Relaxed structures from a DFT study of the aqueous cleavage of the Si-N bond of Si(OH)2-NH in the ring Si(OH)2NH(SiH2NH)2 (a cluster model of silicon nitride) by HF; 3 further explicit waters

They can include metastable forms and fragments. Learned potentials proposed many of the starting structures.

The reactants' complex (1 F, 16 H, 3 N, 5 O and 3 Si atoms, singlet), relaxed in B3LYP-D4 in a continuum of water:
28
pbc="F F F"
O 0.027 -0.086 -2.039
Si 0.283 -0.975 -0.699
O -0.813 -2.129 -0.43
N 1.855 -1.617 -0.651
Si 3.364 -0.771 -0.506
N 2.986 0.527 0.578
Si 1.671 0.503 1.671
N 0.161 0.236 0.681
F -3.115 -1.134 -0.271
O -2.263 -0.298 2.062
O -0.972 2.63 -0.337
O -2.508 0.859 -1.786
H -0.876 0.319 -2.125
H -1.782 -1.825 -0.388
H 1.916 -2.633 -0.744
H 3.879 -0.18 -1.764
H 4.357 -1.745 0.006
H 3.515 1.397 0.5
H 1.526 1.801 2.351
H 1.681 -0.637 2.607
H -0.64 -0.041 1.307
H -0.161 1.161 0.295
H -2.699 -0.636 1.233
H -2.276 -1.044 2.679
H -1.651 2.141 -0.856
H -1.463 3.074 0.37
H -3.133 0.999 -2.513
H -2.87 0.106 -1.231

The products' complex (1 F, 16 H, 3 N, 5 O and 3 Si atoms, singlet), relaxed in B3LYP-D4 in a continuum of water:
28
pbc="F F F"
O 1.915 0.886 0.325
Si 0.96 1.979 -0.428
O -0.437 2.208 0.357
N 0.748 1.579 -2.068
Si -0.527 0.603 -2.731
N -0.95 -0.664 -1.639
Si -2.28 -0.777 -0.552
N -1.924 0.033 0.961
F 1.733 3.4 -0.377
O 0.221 -1.948 2.038
O 1.49 0.32 2.885
O 1.604 -1.796 -0.335
H 1.8 0.761 1.313
H -1.006 1.405 0.621
H 1.499 1.837 -2.71
H -0.021 0.094 -4.028
H -1.776 1.372 -2.948
H -0.181 -1.311 -1.431
H -2.574 -2.215 -0.333
H -3.449 -0.078 -1.128
H -2.743 0.334 1.495
H 1.83 -0.847 -0.194
H 0.374 -2.772 2.524
H -1.32 -0.512 1.586
H 0.847 0.92 3.293
H 0.989 -0.515 2.703
H 0.724 -2.038 1.191
H 2.454 -2.259 -0.391

An intermediate (1 F, 16 H, 3 N, 5 O and 3 Si atoms, singlet), relaxed in B3LYP-D4 in a continuum of water:
28
pbc="F F F"
O 0.294 1.361 -1.917
Si -0.874 1.067 -0.745
O -0.603 1.655 0.809
N -2.23 0.03 -1.052
Si -2.578 -1.642 -1.291
N -1.569 -2.517 -0.19
Si -0.431 -1.754 0.829
N 0.284 -0.461 -0.201
F -1.761 2.467 -1.175
O 1.237 1.216 2.787
O 3.226 0.207 1.209
O 3.073 1.339 -1.36
H 0.652 -0.892 -1.059
H -1.044 2.5 0.984
H -3.056 0.598 -1.25
H -4.029 -1.831 -1.035
H -2.309 -2.132 -2.67
H -1.511 -3.532 -0.287
H -0.985 -1.059 2.006
H 0.623 -2.708 1.233
H 1.113 -0.051 0.249
H 2.538 0.523 1.848
H 0.541 1.374 2.103
H 0.844 0.578 3.402
H 3.211 -0.76 1.274
H 3.122 0.933 -0.468
H 2.116 1.356 -1.569
H 0.105 2.136 -2.467
